Relaxed surfaces of Au3Ti4W8 (I4/mmm)

Miller indices refer to the conventional cell with roughly a = 3.2 Å, c = 47.2 Å. A slab's termination, or an adsorbate's site, needn't be the most stable one. Unless it was free, the lattice is the bulk crystal's, which may come from another functional.

A (001) slab (Au3Ti4W8), relaxed in RPBE:
15
Lattice="3.2254 0 0 0 3.2254 0 0 0 36.9342" pbc="T T F"
Au 0 0 7.242
Ti 1.613 1.613 8.885
W 0 0 10.493
W 1.613 1.613 12.02
W 0 0 13.665
W 1.613 1.613 15.199
Ti 0 0 16.761
Au 1.613 1.613 18.467
Ti 0 0 20.174
W 1.613 1.613 21.736
W 0 0 23.269
W 1.613 1.613 24.914
W 0 0 26.441
Ti 1.613 1.613 28.049
Au 0 0 29.693

A (001) slab with H added as an adsorbate (Au12HTi16W32), relaxed in RPBE with the first 32 atoms held:
61
Lattice="6.4509 0 0 0 6.4509 0 0 0 36.9342" pbc="T T F"
Au 0 0 5.992
Au 3.225 0 5.992
Au 0 3.225 5.992
Au 3.225 3.225 5.992
Ti 1.613 1.613 7.635
Ti 4.838 1.613 7.635
Ti 1.613 4.838 7.635
Ti 4.838 4.838 7.635
W 0 0 9.243
W 3.225 0 9.243
W 0 3.225 9.243
W 3.225 3.225 9.243
W 1.613 1.613 10.77
W 4.838 1.613 10.77
W 1.613 4.838 10.77
W 4.838 4.838 10.77
W 0 0 12.415
W 3.225 0 12.415
W 0 3.225 12.415
W 3.225 3.225 12.415
W 1.613 1.613 13.949
W 4.838 1.613 13.949
W 1.613 4.838 13.949
W 4.838 4.838 13.949
Ti 0 0 15.511
Ti 3.225 0 15.511
Ti 0 3.225 15.511
Ti 3.225 3.225 15.511
Au 1.613 1.613 17.217
Au 4.838 1.613 17.217
Au 1.613 4.838 17.217
Au 4.838 4.838 17.217
Ti 0 0.001 18.907
Ti 3.226 0 18.907
Ti 0 3.225 18.907
Ti 3.226 3.225 18.907
W 1.613 1.613 20.474
W 4.839 1.613 20.474
W 1.613 4.838 20.471
W 4.839 4.838 20.471
W 0.001 0 22.006
W 3.226 0 22.006
W 0.001 3.225 22.006
W 3.226 3.225 22.006
W 1.617 4.838 23.645
W 4.837 4.838 23.645
W 1.615 1.613 23.658
W 4.839 1.613 23.657
W 0.002 0.004 25.181
W 3.227 0.01 25.177
W 0.002 3.221 25.181
W 3.227 3.215 25.177
Ti 1.638 4.838 26.742
Ti 4.818 4.838 26.742
Ti 1.586 1.613 26.829
Ti 4.869 1.613 26.83
Au 3.226 3.245 28.416
Au 3.226 6.431 28.416
Au 0.002 3.43 28.463
Au 0.002 6.247 28.463
H 6.43 1.613 28.692

A (001) slab with H added as an adsorbate (Au12HTi16W32), relaxed in RPBE with the first 32 atoms held:
61
Lattice="6.4509 0 0 0 6.4509 0 0 0 36.9342" pbc="T T F"
Au 0 0 5.992
Au 3.225 0 5.992
Au 0 3.225 5.992
Au 3.225 3.225 5.992
Ti 1.613 1.613 7.635
Ti 4.838 1.613 7.635
Ti 1.613 4.838 7.635
Ti 4.838 4.838 7.635
W 0 0 9.243
W 3.225 0 9.243
W 0 3.225 9.243
W 3.225 3.225 9.243
W 1.613 1.613 10.77
W 4.838 1.613 10.77
W 1.613 4.838 10.77
W 4.838 4.838 10.77
W 0 0 12.415
W 3.225 0 12.415
W 0 3.225 12.415
W 3.225 3.225 12.415
W 1.613 1.613 13.949
W 4.838 1.613 13.949
W 1.613 4.838 13.949
W 4.838 4.838 13.949
Ti 0 0 15.511
Ti 3.225 0 15.511
Ti 0 3.225 15.511
Ti 3.225 3.225 15.511
Au 1.613 1.613 17.217
Au 4.838 1.613 17.217
Au 1.613 4.838 17.217
Au 4.838 4.838 17.217
Ti 0 0 18.908
Ti 3.226 0 18.908
Ti 0 3.225 18.908
Ti 3.226 3.225 18.908
W 1.614 1.612 20.475
W 4.838 1.612 20.473
W 1.613 4.838 20.473
W 4.839 4.838 20.474
W 0 3.225 22.005
W 3.226 3.225 22.007
W 0 6.45 22.007
W 3.226 6.45 22.008
W 1.614 1.611 23.654
W 4.837 1.61 23.653
W 1.616 4.839 23.653
W 4.836 4.84 23.65
W 0.005 0.005 25.181
W 3.222 0.003 25.193
W 0.002 3.223 25.168
W 3.22 3.22 25.181
Ti 4.847 1.629 26.76
Ti 1.596 4.829 26.76
Ti 4.858 4.818 26.786
Ti 1.587 1.639 26.854
Au 3.241 3.314 28.405
Au 3.246 6.43 28.356
Au 6.362 6.435 28.405
Au 6.4 3.276 28.452
H 1.998 1.228 28.878

A (001) slab with H added as an adsorbate (Au12HTi16W32), relaxed in RPBE with the first 32 atoms held:
61
Lattice="6.4509 0 0 0 6.4509 0 0 0 36.9342" pbc="T T F"
Au 0 0 5.992
Au 3.225 0 5.992
Au 0 3.225 5.992
Au 3.225 3.225 5.992
Ti 1.613 1.613 7.635
Ti 4.838 1.613 7.635
Ti 1.613 4.838 7.635
Ti 4.838 4.838 7.635
W 0 0 9.243
W 3.225 0 9.243
W 0 3.225 9.243
W 3.225 3.225 9.243
W 1.613 1.613 10.77
W 4.838 1.613 10.77
W 1.613 4.838 10.77
W 4.838 4.838 10.77
W 0 0 12.415
W 3.225 0 12.415
W 0 3.225 12.415
W 3.225 3.225 12.415
W 1.613 1.613 13.949
W 4.838 1.613 13.949
W 1.613 4.838 13.949
W 4.838 4.838 13.949
Ti 0 0 15.511
Ti 3.225 0 15.511
Ti 0 3.225 15.511
Ti 3.225 3.225 15.511
Au 1.613 1.613 17.217
Au 4.838 1.613 17.217
Au 1.613 4.838 17.217
Au 4.838 4.838 17.217
Ti 0.001 0.001 18.901
Ti 3.226 0.001 18.899
Ti 0.001 3.226 18.899
Ti 3.226 3.226 18.9
W 1.614 1.614 20.466
W 4.84 1.614 20.466
W 1.614 4.84 20.466
W 4.84 4.84 20.466
W 0.002 0.002 22.003
W 3.227 0.002 22.001
W 0.002 3.227 22.001
W 3.227 3.227 21.996
W 1.613 1.613 23.644
W 4.842 1.613 23.644
W 1.613 4.842 23.644
W 4.842 4.842 23.644
W 0.003 0.003 25.204
W 3.228 0.003 25.167
W 0.003 3.228 25.167
W 3.228 3.228 25.164
Ti 1.632 1.632 26.777
Ti 4.826 1.632 26.777
Ti 1.632 4.826 26.777
Ti 4.826 4.826 26.777
Au 0.005 0.005 28.362
Au 3.23 0.004 28.399
Au 0.004 3.23 28.399
Au 3.229 3.229 28.431
H 0.014 0.014 29.992
